Relaxed point defects in LiAs3O8 (P21/c)

Each is one defect in a periodic cell, named by the atoms that it adds and removes. Nearby atoms may have rearranged, and its site needn't be the most stable one. Unless it was free, the lattice is the bulk crystal's, which may come from another functional.

One interstitial H atom (As24HLi8O64, charge +1), loosely relaxed in r2SCAN+rVV10:
97
Lattice="5.2212 -8.8415 0 -5.2212 -8.8415 0 -4.3735 0 -9.4237" pbc="T T T"
Li -4.333 -13.233 -9.413
As -1.757 -11.05 -9.416
Li -4.382 -9.079 -9.373
Li -9.571 -8.853 -9.414
As -6.964 -6.633 -9.419
As -1.669 -6.535 -9.357
O -3.203 -14.763 -8.654
O -5.937 -9.777 -8.657
O -0.7 -9.757 -8.668
O -3.198 -5.908 -8.665
O -5.904 -5.349 -8.673
O -3.222 -1.512 -8.656
O -5.866 -14.137 -8.648
O -3.206 -10.351 -8.642
O -1.8 -12.036 -7.803
O -4.457 -8.004 -7.772
O -7.014 -7.61 -7.805
O -1.791 -7.59 -7.814
O -1.805 -3.195 -7.804
O -4.457 -12.402 -7.725
O 0.756 -7.991 -7.744
O -4.468 -3.585 -7.747
As -3.35 -15.6 -7.061
As -5.804 -8.975 -7.08
As -0.568 -8.982 -7.078
As -3.354 -6.769 -7.059
As -5.802 -4.559 -7.08
As -3.356 -2.352 -7.064
As -5.787 -13.365 -7.044
As -3.343 -11.181 -7.041
O -4.688 -14.621 -6.392
O -4.683 -10.197 -6.394
O 0.528 -10.217 -6.404
O -4.691 -5.798 -6.403
O -2.133 -14.247 -6.336
O -7.351 -9.822 -6.338
O -2.133 -9.82 -6.339
O -2.127 -5.388 -6.339
O -3.244 -16.396 -5.477
O -0.725 -12.565 -5.485
O -3.24 -11.974 -5.46
O -5.944 -8.125 -5.492
O -0.727 -8.132 -5.493
O -3.245 -7.557 -5.48
O -0.73 -3.685 -5.469
O -3.255 -3.135 -5.477
As -2.184 -13.269 -4.714
Li 0.403 -11.078 -4.731
Li -4.787 -11.038 -4.707
As -7.404 -8.842 -4.735
As -2.184 -8.844 -4.72
Li -4.795 -6.633 -4.709
Li 0.435 -6.627 -4.72
As -2.196 -4.406 -4.718
O -1.125 -10.125 -3.956
O 1.577 -9.588 -3.991
O -1.119 -5.691 -3.975
O -1.119 -1.27 -3.954
O -1.128 -14.558 -3.948
O -3.638 -13.978 -3.932
O -3.641 -9.543 -3.939
O -3.639 -5.133 -3.934
O -2.236 -12.282 -3.092
O 2.947 -7.872 -3.091
O -2.238 -7.846 -3.102
O -2.244 -3.424 -3.094
O 0.31 -11.899 -3.032
O -4.916 -7.48 -3.021
O 0.313 -7.489 -3.048
O 0.314 -3.052 -3.029
As -1.018 -15.332 -2.359
As 1.43 -13.118 -2.35
As -1.042 -10.935 -2.378
As 1.409 -8.763 -2.428
As -1.046 -6.49 -2.411
As 1.427 -4.277 -2.353
As -1.014 -2.058 -2.375
As -3.785 -8.704 -2.348
O 0.107 -14.112 -1.671
O -5.119 -9.68 -1.68
O 0.092 -9.697 -1.701
O 0.112 -5.293 -1.695
O -2.546 -14.483 -1.597
O -2.567 -10.072 -1.626
O 2.638 -10.017 -1.609
O -2.549 -5.656 -1.621
O -1.188 -16.209 -0.765
O 1.556 -12.33 -0.767
O -1.153 -11.762 -0.773
O -3.643 -7.919 -0.76
O 1.46 -7.846 -0.771
O -1.103 -7.339 -0.793
O 1.544 -3.504 -0.763
O -1.161 -2.898 -0.788
H 0.581 -7.345 -0.685
As -2.614 -11.06 -0.005
Li -0.021 -4.39 -0.024
